Relaxed structures: P6222 CrSi2(10-10) on F-43m BP(110)

1 cell of CrSi2(10-10) on 2 of BP(110), with [1-210] along [001]; the film is strained by +3.8% and +1.5% in the plane and −0.7% along its normal. The learned potential PET-MAD placed the film on the substrate, for up to three pairs of terminations. DFT then relaxed up to 6 Å on each side of the interface, with the rest of the substrate held and the rest of the film rigid, and the same atoms of each slab alone.

The interface (28 B, 18 Cr, 28 P and 36 Si atoms), relaxed in r2SCAN+rVV10:
110
Lattice="0 4.527 0 -6.4021 0 0 0 0 57.6" pbc="T T F"
P -3.201 1.087 6.58
P 0 1.087 6.58
B -4.801 2.029 7.051
B -1.599 2.029 7.051
B -3.201 0.004 8.299
B 0 0.004 8.299
P -4.801 3.427 8.322
P -1.6 3.427 8.322
P -6.401 1.128 9.919
P -3.2 1.128 9.919
B -4.801 2.262 9.932
B -1.599 2.262 9.932
B -3.201 0 11.526
B 0 0 11.526
P -4.802 3.395 11.526
P -1.601 3.395 11.526
P -3.201 1.132 13.126
P 0 1.132 13.126
B -4.802 2.264 13.126
B -1.601 2.264 13.126
B -3.201 0 14.727
B 0 0 14.727
P -4.802 3.395 14.727
P -1.601 3.395 14.727
P -3.201 1.132 16.327
P 0 1.132 16.327
B -4.802 2.264 16.327
B -1.601 2.264 16.327
B -3.201 0 17.928
B 0 0 17.928
P -4.802 3.395 17.928
P -1.601 3.395 17.928
P -3.201 1.132 19.528
P 0 1.132 19.528
B -4.802 2.264 19.528
B -1.601 2.264 19.528
B -3.201 0 21.129
B 0 0 21.129
P -4.802 3.395 21.129
P -1.601 3.395 21.129
P -3.205 1.128 22.733
P -0.002 1.127 22.745
B -4.806 2.26 22.729
B -1.602 2.259 22.717
P -4.807 3.382 24.333
P -1.605 3.387 24.306
B -3.211 4.516 24.335
B 0.001 4.519 24.365
P -3.215 1.111 25.95
B -1.617 2.237 25.875
P -0.007 1.133 26.001
B -4.798 2.263 25.951
P -1.623 3.368 27.43
B -3.153 0.027 27.603
P -4.819 3.409 27.558
B -0.018 4.522 27.634
Cr -0.199 2.417 28.936
Si -2.419 1.168 29.235
Si -0.265 0.158 29.901
Si -4.434 2.35 30.011
Cr -2.293 3.418 30.718
Si -4.426 0.062 31.231
Si -0.157 2.337 31.274
Si -2.292 1.165 31.857
Cr -0.141 0.052 32.522
Cr -4.434 2.301 32.548
Si -2.28 3.428 33.12
Si -4.404 0.038 33.771
Si -0.153 2.309 33.792
Cr -2.272 1.17 34.399
Si -0.151 0.033 35.004
Si -4.398 2.311 35.004
Si -2.275 3.438 35.654
Cr -4.416 0.04 36.264
Cr -0.14 2.307 36.266
Si -2.276 1.172 36.884
Si -0.135 0.05 37.532
Si -4.416 2.295 37.532
Cr -2.275 3.434 38.142
Si -4.398 0.048 38.755
Si -0.151 2.296 38.755
Si -2.275 1.175 39.405
Cr -0.14 0.043 40.017
Cr -4.416 2.304 40.016
Si -2.276 3.436 40.635
Si -4.416 0.031 41.283
Si -0.135 2.314 41.284
Cr -2.275 1.171 41.894
Si -0.151 0.033 42.506
Si -4.398 2.311 42.507
Si -2.275 3.438 43.156
Cr -4.416 0.04 43.767
Cr -0.14 2.307 43.769
Si -2.276 1.172 44.387
Si -0.135 0.05 45.035
Si -4.416 2.295 45.034
Cr -2.275 3.434 45.645
Si -4.402 0.05 46.27
Si -0.144 2.296 46.266
Si -2.276 1.175 46.922
Cr -0.134 0.041 47.493
Cr -4.417 2.302 47.503
Si -2.269 3.433 48.182
Si -4.422 0.011 48.797
Si -0.118 2.34 48.79
Cr -2.239 1.208 49.35
Si -0.15 0.172 50.106
Si -4.363 2.267 50.148
Si -2.304 3.518 50.684
Cr -4.374 0.044 51.082

The strained slab of P6222 CrSi2(10-10) alone (18 Cr and 36 Si atoms), relaxed in r2SCAN+rVV10:
54
Lattice="0 4.527 0 -6.4021 0 0 0 0 35.84" pbc="T T F"
Cr -0.271 2.3 6.883
Si -2.281 1.219 7.293
Si -0.226 4.519 7.793
Si -4.501 2.28 7.884
Cr -2.348 3.41 8.587
Si -4.463 0.01 9.145
Si -0.206 2.241 9.184
Si -2.337 1.109 9.777
Cr -4.467 2.24 10.431
Cr -0.19 4.512 10.409
Si -2.324 3.374 11.02
Si -0.19 2.251 11.687
Si -4.453 4.505 11.67
Cr -2.314 1.113 12.299
Si -4.442 2.253 12.902
Si -0.194 4.502 12.902
Si -2.319 3.38 13.552
Cr -0.183 2.249 14.164
Cr -4.459 4.509 14.163
Si -2.32 1.114 14.782
Si -4.459 2.237 15.43
Si -0.178 4.519 15.431
Cr -2.319 3.376 16.041
Si -0.194 2.238 16.653
Si -4.442 4.516 16.654
Si -2.319 1.116 17.303
Cr -4.459 2.246 17.914
Cr -0.183 4.512 17.916
Si -2.32 3.377 18.534
Si -0.178 2.256 19.182
Si -4.459 4.5 19.181
Cr -2.319 1.113 19.792
Si -4.442 2.253 20.405
Si -0.194 4.502 20.405
Si -2.319 3.38 21.054
Cr -0.183 2.249 21.667
Cr -4.459 4.509 21.665
Si -2.32 1.114 22.285
Si -4.459 2.237 22.932
Si -0.178 4.519 22.933
Cr -2.319 3.376 23.543
Si -0.188 2.238 24.164
Si -4.445 4.519 24.169
Si -2.319 1.117 24.82
Cr -4.46 2.244 25.401
Cr -0.177 4.51 25.392
Si -2.312 3.374 26.08
Si -0.161 2.282 26.689
Si -4.465 4.479 26.695
Cr -2.282 1.149 27.249
Si -0.194 0.113 28.004
Si -4.406 2.209 28.046
Si -2.347 3.46 28.583
Cr -4.417 4.512 28.98
